Relaxed structures from a DFT study of an adatom of Cl on free-standing monolayer SnS (puckered)

They can include metastable forms and reference structures, such as a clean host or a free molecule. Learned potentials proposed many of the starting structures, and made any amorphous part.

A slab (ClS98Sn98, net moment 1 μB), relaxed in r2SCAN+rVV10:
197
Lattice="27.7113 0 0 0 30.4743 0 0 0 19" pbc="T T F"
Sn 0.028 4.355 6.863
Sn 23.725 4.355 6.864
Sn 23.757 0.011 7.006
Sn 27.707 0.011 7.005
S 25.732 2.639 7.018
Sn 3.972 4.339 6.996
Sn 7.925 4.347 7.046
Sn 15.829 4.348 7.048
Sn 19.78 4.339 6.997
Sn 23.759 8.7 7.032
Sn 27.704 8.701 7.031
Sn 3.956 30.47 7.048
Sn 19.797 30.47 7.05
Sn 11.877 4.345 7.058
Sn 3.957 8.71 7.068
Sn 7.921 8.713 7.077
Sn 11.877 8.712 7.085
Sn 15.832 8.712 7.079
Sn 19.795 8.71 7.071
Sn 0.001 13.062 7.091
Sn 3.956 13.059 7.108
Sn 7.912 13.056 7.125
Sn 11.877 13.062 7.128
Sn 15.841 13.057 7.127
Sn 19.796 13.059 7.11
Sn 23.752 13.062 7.092
Sn 0.002 17.412 7.116
Sn 3.962 17.413 7.127
Sn 7.919 17.411 7.141
Sn 11.877 17.408 7.147
Sn 15.835 17.411 7.143
Sn 19.791 17.413 7.129
Sn 23.751 17.412 7.116
Sn 0.001 21.762 7.113
Sn 3.961 21.764 7.125
Sn 7.919 21.766 7.138
Sn 11.877 21.771 7.143
Sn 15.834 21.767 7.139
Sn 19.792 21.764 7.127
Sn 23.751 21.762 7.114
Sn -0.001 26.114 7.084
Sn 3.953 26.123 7.104
Sn 7.915 26.121 7.114
Sn 11.877 26.112 7.116
Sn 15.838 26.121 7.116
Sn 19.8 26.124 7.107
Sn 23.753 26.114 7.085
Sn 7.917 30.456 7.066
Sn 11.877 30.459 7.076
Sn 15.836 30.457 7.068
S 1.99 2.609 7.4
S 21.763 2.609 7.401
S 25.732 6.947 7.424
S 1.971 6.962 7.445
S 21.781 6.962 7.447
S 5.944 2.611 7.465
S 9.898 2.61 7.485
S 13.855 2.61 7.486
S 17.808 2.611 7.467
S 5.94 6.974 7.478
S 9.899 6.974 7.498
S 13.854 6.974 7.499
S 17.813 6.974 7.48
S 1.978 11.319 7.51
S 5.929 11.311 7.533
S 9.894 11.323 7.542
S 13.859 11.323 7.543
S 17.823 11.312 7.535
S 21.774 11.319 7.512
S 25.732 11.324 7.499
S 1.982 15.675 7.544
S 21.771 15.675 7.545
S 25.732 15.675 7.536
S 25.732 20.027 7.544
S 1.978 24.382 7.534
S 21.774 24.382 7.536
S 25.732 24.38 7.524
S 5.935 28.728 7.508
S 9.898 28.726 7.52
S 13.856 28.726 7.521
S 17.818 28.729 7.511
S 1.962 28.755 7.499
S 21.791 28.755 7.501
S 25.732 28.753 7.464
S 5.94 15.674 7.559
S 9.897 15.669 7.567
S 13.857 15.669 7.568
S 17.813 15.674 7.561
S 1.981 20.027 7.551
S 5.941 20.028 7.564
S 9.897 20.032 7.572
S 13.856 20.032 7.573
S 17.812 20.028 7.566
S 21.771 20.028 7.552
S 5.928 24.392 7.551
S 9.893 24.382 7.558
S 13.86 24.382 7.559
S 17.825 24.393 7.554
S 23.807 4.673 9.432
S 27.657 4.673 9.431
S 23.806 0.538 9.539
S 27.659 0.538 9.538
S 3.945 4.782 9.53
S 19.808 4.782 9.531
S 7.91 0.446 9.591
S 11.876 0.447 9.601
S 15.842 0.446 9.593
S 3.939 0.462 9.569
S 19.814 0.462 9.571
S 7.913 4.788 9.576
S 11.876 4.784 9.588
S 15.839 4.788 9.578
S 3.934 9.102 9.608
S 7.908 9.124 9.615
S 11.876 9.132 9.621
S 15.844 9.124 9.617
S 19.818 9.102 9.61
S 23.764 9.111 9.568
S 27.7 9.111 9.567
S -0.002 13.484 9.625
S 3.952 13.482 9.641
S 19.801 13.482 9.643
S 23.755 13.484 9.626
S -0.002 17.847 9.646
S 23.754 17.848 9.647
S 23.756 22.212 9.642
S 27.708 22.212 9.641
S 3.937 26.592 9.633
S 7.908 26.578 9.641
S 11.876 26.571 9.643
S 15.845 26.578 9.643
S 19.815 26.592 9.635
S 23.762 26.582 9.609
S 27.702 26.582 9.608
Sn 25.733 2.268 9.696
S 7.909 13.48 9.658
S 11.876 13.482 9.662
S 15.844 13.48 9.66
S 3.956 17.848 9.658
S 7.917 17.848 9.671
S 11.876 17.848 9.677
S 15.836 17.848 9.673
S 19.797 17.848 9.66
S 3.953 22.212 9.654
S 7.91 22.217 9.667
S 11.876 22.217 9.672
S 15.843 22.217 9.668
S 19.8 22.213 9.656
Sn 25.732 6.426 9.949
Sn 1.965 2.243 9.96
Sn 5.925 2.182 10.001
Sn 9.892 2.181 10.019
Sn 13.859 2.182 10.02
Sn 17.828 2.182 10.003
Sn 21.789 2.243 9.961
Sn 1.933 6.459 9.956
Sn 5.928 6.519 10.003
Sn 9.894 6.517 10.025
Sn 13.858 6.517 10.026
Sn 17.824 6.519 10.005
Sn 21.82 6.459 9.957
Sn 1.957 10.843 10.034
Sn 21.796 10.843 10.035
Sn 25.732 10.844 10.024
Sn 1.966 28.323 10.031
Sn 5.929 28.327 10.044
Sn 17.824 28.327 10.046
Sn 21.788 28.323 10.032
Sn 25.732 28.339 10.009
Sn 5.917 10.844 10.056
Sn 17.836 10.845 10.058
Sn 9.891 10.859 10.066
Sn 13.861 10.859 10.067
Sn 1.973 15.218 10.071
Sn 5.928 15.217 10.086
Sn 9.891 15.215 10.094
Sn 13.861 15.215 10.095
Sn 17.825 15.217 10.088
Sn 21.78 15.218 10.073
Sn 25.732 15.218 10.064
Sn 1.975 19.585 10.08
Sn 5.934 19.584 10.093
Sn 9.895 19.585 10.101
Sn 13.857 19.585 10.102
Sn 17.819 19.584 10.095
Sn 21.778 19.585 10.082
Sn 25.732 19.585 10.075
Sn 1.972 23.951 10.066
Sn 5.93 23.952 10.081
Sn 9.894 23.955 10.089
Sn 13.859 23.954 10.09
Sn 17.822 23.952 10.083
Sn 21.781 23.951 10.068
Sn 25.732 23.956 10.058
Sn 9.894 28.31 10.056
Sn 13.858 28.31 10.057
Cl 25.734 2.466 12.137

A slab (ClS50Sn50, charge -1), relaxed in rev-vdW-DF2:
101
Lattice="20.2639 0 0 0 21.2164 0 0 0 19" pbc="T T F"
Sn 4.027 0.026 6.737
Sn 8.106 0.04 6.736
Sn 12.184 0.026 6.739
Sn 16.265 0.077 6.725
Sn 20.211 0.075 6.72
Sn 16.285 4.185 6.72
Sn 20.19 4.185 6.719
Sn 4.023 4.265 6.731
Sn 8.105 4.284 6.729
Sn 12.188 4.265 6.733
Sn 4.04 8.529 6.718
Sn 8.106 8.522 6.726
Sn 12.171 8.529 6.719
Sn 16.215 8.496 6.72
Sn 20.26 8.496 6.719
Sn 4.053 12.779 6.723
Sn 8.106 12.79 6.717
Sn 12.158 12.779 6.724
Sn 16.215 12.783 6.728
Sn 20.259 12.783 6.727
Sn 0.002 17.043 6.747
Sn 4.042 17.037 6.732
Sn 8.106 17.016 6.731
Sn 12.169 17.037 6.733
Sn 16.209 17.043 6.748
S 18.238 2.407 6.959
S 2.018 2.445 7.105
S 14.193 2.445 7.107
S 6.077 2.492 7.1
S 10.134 2.492 7.101
S 2.04 6.743 7.088
S 6.071 6.725 7.088
S 10.14 6.725 7.088
S 14.171 6.743 7.089
S 18.237 6.706 7.096
S 2.022 10.984 7.088
S 6.087 10.986 7.089
S 10.124 10.986 7.089
S 14.189 10.984 7.089
S 18.237 10.987 7.092
S 2.03 15.226 7.1
S 6.079 15.223 7.098
S 10.132 15.223 7.098
S 14.18 15.227 7.101
S 18.237 15.237 7.107
S 2.033 19.45 7.12
S 6.084 19.46 7.112
S 10.127 19.46 7.113
S 14.178 19.451 7.122
S 18.237 19.455 7.094
S 0.003 0.295 9.29
S 16.208 0.295 9.296
S 4.056 0.365 9.302
S 8.105 0.374 9.298
S 12.155 0.365 9.304
S 0.012 4.591 9.294
S 4.038 4.596 9.292
S 8.105 4.621 9.292
S 12.172 4.597 9.293
S 16.199 4.591 9.295
S 8.105 8.848 9.287
S -0.001 8.852 9.281
S 4.06 8.87 9.281
S 12.15 8.87 9.282
S 16.212 8.852 9.282
S -0.001 13.107 9.291
S 4.053 13.096 9.286
S 8.105 13.103 9.282
S 12.158 13.096 9.287
S 16.212 13.107 9.292
S 0.011 17.334 9.311
S 4.066 17.33 9.297
S 8.105 17.335 9.298
S 12.145 17.33 9.298
S 16.201 17.335 9.312
Sn 1.995 2.139 9.675
Sn 14.216 2.14 9.677
Sn 6.07 2.165 9.665
Sn 10.14 2.165 9.666
Sn 18.238 6.335 9.668
Sn 1.988 6.381 9.655
Sn 6.063 6.405 9.652
Sn 10.148 6.405 9.653
Sn 14.223 6.381 9.656
Sn 2.023 10.648 9.653
Sn 14.188 10.648 9.654
Sn 18.237 10.639 9.655
Sn 6.079 10.659 9.653
Sn 10.132 10.659 9.654
Sn 2.022 14.907 9.665
Sn 6.075 14.898 9.662
Sn 10.135 14.898 9.662
Sn 14.189 14.907 9.666
Sn 18.237 14.911 9.67
Sn 2.015 19.135 9.692
Sn 6.076 19.13 9.675
Sn 10.135 19.131 9.676
Sn 14.196 19.134 9.693
Sn 18.238 19.192 9.705
Sn 18.239 1.922 10.073
Cl 18.252 0.608 12.283

A slab (ClS98Sn98, charge -1), relaxed in r2SCAN+rVV10:
197
Lattice="27.7113 0 0 0 30.4743 0 0 0 19" pbc="T T F"
Sn 23.831 4.198 6.704
Sn 27.633 4.198 6.705
Sn 3.907 4.291 6.742
Sn 7.897 4.335 6.739
Sn 11.876 4.342 6.738
Sn 15.855 4.335 6.739
Sn 19.845 4.291 6.741
Sn 23.766 8.65 6.703
Sn 27.698 8.65 6.703
Sn 3.936 8.685 6.711
Sn 7.896 8.684 6.718
Sn 11.876 8.695 6.717
Sn 15.857 8.684 6.718
Sn 19.817 8.685 6.711
Sn 3.951 13.059 6.703
Sn 7.913 13.062 6.705
Sn 11.876 13.055 6.708
Sn 15.839 13.062 6.704
Sn 19.801 13.059 6.703
Sn 23.757 13.056 6.7
Sn 27.707 13.056 6.701
Sn -0.001 17.435 6.708
Sn 3.957 17.431 6.708
Sn 7.917 17.424 6.707
Sn 11.876 17.423 6.706
Sn 15.836 17.424 6.707
Sn 19.796 17.431 6.707
Sn 23.754 17.435 6.708
Sn -0.001 21.801 6.726
Sn 3.96 21.791 6.722
Sn 7.919 21.778 6.719
Sn 11.876 21.77 6.718
Sn 15.833 21.778 6.718
Sn 19.792 21.791 6.721
Sn 23.753 21.801 6.726
Sn 3.96 26.136 6.744
Sn 7.92 26.122 6.741
Sn 11.876 26.124 6.741
Sn 15.833 26.121 6.741
Sn 19.793 26.136 6.743
Sn 11.876 0 6.752
Sn 23.795 0.014 6.771
Sn 27.669 0.014 6.771
Sn 0.006 26.148 6.753
Sn 23.746 26.149 6.752
Sn 3.935 30.438 6.76
Sn 19.818 30.438 6.759
Sn 7.907 30.464 6.754
Sn 15.846 30.464 6.754
S 25.732 2.484 7.075
S 5.921 6.946 7.143
S 17.831 6.946 7.142
S 25.732 6.923 7.141
S 1.984 6.956 7.136
S 9.892 6.964 7.147
S 13.861 6.964 7.147
S 21.769 6.956 7.135
S 1.976 11.326 7.127
S 5.938 11.333 7.132
S 9.893 11.322 7.13
S 13.859 11.322 7.13
S 17.814 11.333 7.132
S 21.776 11.326 7.126
S 25.732 11.328 7.127
S 1.978 15.696 7.128
S 5.936 15.69 7.128
S 9.897 15.685 7.129
S 13.855 15.685 7.129
S 17.817 15.69 7.128
S 21.775 15.696 7.128
S 25.732 15.698 7.127
S 5.941 20.042 7.138
S 9.898 20.031 7.138
S 13.854 20.031 7.138
S 17.812 20.042 7.137
S 1.979 20.053 7.138
S 21.774 20.053 7.138
S 25.732 20.056 7.14
S 1.965 2.523 7.185
S 21.787 2.523 7.184
S 5.93 2.597 7.173
S 9.894 2.612 7.171
S 13.859 2.612 7.171
S 17.822 2.596 7.173
S 1.99 24.388 7.157
S 5.953 24.379 7.155
S 9.904 24.381 7.16
S 13.849 24.381 7.16
S 17.799 24.379 7.155
S 21.763 24.388 7.157
S 25.732 24.401 7.164
S 1.989 28.704 7.196
S 5.95 28.716 7.188
S 9.9 28.736 7.178
S 13.852 28.736 7.178
S 17.802 28.717 7.188
S 21.764 28.704 7.196
S 25.732 28.705 7.166
S 0.003 4.739 9.239
S 23.749 4.739 9.239
S 7.907 9.145 9.241
S 15.846 9.145 9.241
S 23.756 9.138 9.227
S 27.708 9.138 9.227
S 3.957 9.153 9.236
S 11.876 9.151 9.241
S 19.796 9.153 9.236
S -0.001 13.513 9.227
S 3.955 13.511 9.23
S 7.917 13.511 9.231
S 11.876 13.503 9.233
S 15.835 13.511 9.231
S 19.798 13.511 9.229
S 23.754 13.513 9.227
S 0 17.872 9.236
S 3.958 17.868 9.235
S 7.916 17.858 9.235
S 11.876 17.855 9.234
S 15.836 17.858 9.235
S 19.795 17.868 9.235
S 23.753 17.872 9.236
S 7.926 22.197 9.249
S 11.876 22.193 9.248
S 15.827 22.197 9.248
S 0.013 0.312 9.316
S 23.739 0.312 9.316
S 3.964 0.41 9.291
S 7.919 0.436 9.281
S 11.876 0.442 9.28
S 15.834 0.436 9.281
S 19.789 0.41 9.291
S 3.935 4.76 9.261
S 7.908 4.794 9.263
S 11.876 4.801 9.262
S 15.845 4.794 9.263
S 19.817 4.76 9.261
S 0.002 22.219 9.255
S 3.965 22.209 9.251
S 19.788 22.209 9.25
S 23.751 22.219 9.255
S 0.016 26.535 9.284
S 3.984 26.525 9.275
S 7.933 26.542 9.273
S 15.819 26.542 9.273
S 19.768 26.525 9.274
S 23.737 26.535 9.283
S 11.876 26.553 9.272
Sn 1.935 2.113 9.721
Sn 21.818 2.113 9.72
Sn 5.919 2.161 9.704
Sn 9.89 2.175 9.7
Sn 13.862 2.175 9.7
Sn 17.834 2.161 9.703
Sn 25.732 6.426 9.676
Sn 1.926 6.479 9.664
Sn 5.899 6.51 9.672
Sn 9.886 6.531 9.677
Sn 13.867 6.531 9.677
Sn 17.853 6.51 9.671
Sn 21.826 6.48 9.664
Sn 1.964 10.87 9.655
Sn 5.923 10.884 9.66
Sn 9.888 10.881 9.658
Sn 13.865 10.881 9.657
Sn 17.829 10.884 9.66
Sn 21.788 10.87 9.654
Sn 25.732 10.861 9.654
Sn 1.975 15.246 9.655
Sn 5.933 15.245 9.656
Sn 9.897 15.243 9.657
Sn 13.856 15.243 9.657
Sn 17.819 15.245 9.655
Sn 21.778 15.246 9.655
Sn 25.732 15.246 9.654
Sn 1.979 19.61 9.665
Sn 5.938 19.601 9.665
Sn 9.897 19.592 9.667
Sn 13.856 19.592 9.666
Sn 17.815 19.601 9.665
Sn 21.774 19.61 9.665
Sn 25.732 19.611 9.666
Sn 5.94 23.945 9.683
Sn 9.898 23.932 9.686
Sn 13.854 23.932 9.686
Sn 17.813 23.945 9.683
Sn 1.98 23.962 9.686
Sn 21.773 23.962 9.686
Sn 25.732 23.966 9.69
Sn 1.974 28.28 9.729
Sn 5.938 28.27 9.713
Sn 9.897 28.288 9.703
Sn 13.856 28.288 9.703
Sn 17.815 28.27 9.713
Sn 21.779 28.28 9.729
Sn 25.732 28.316 9.73
Sn 25.732 1.86 10.211
Cl 25.732 0.477 12.3
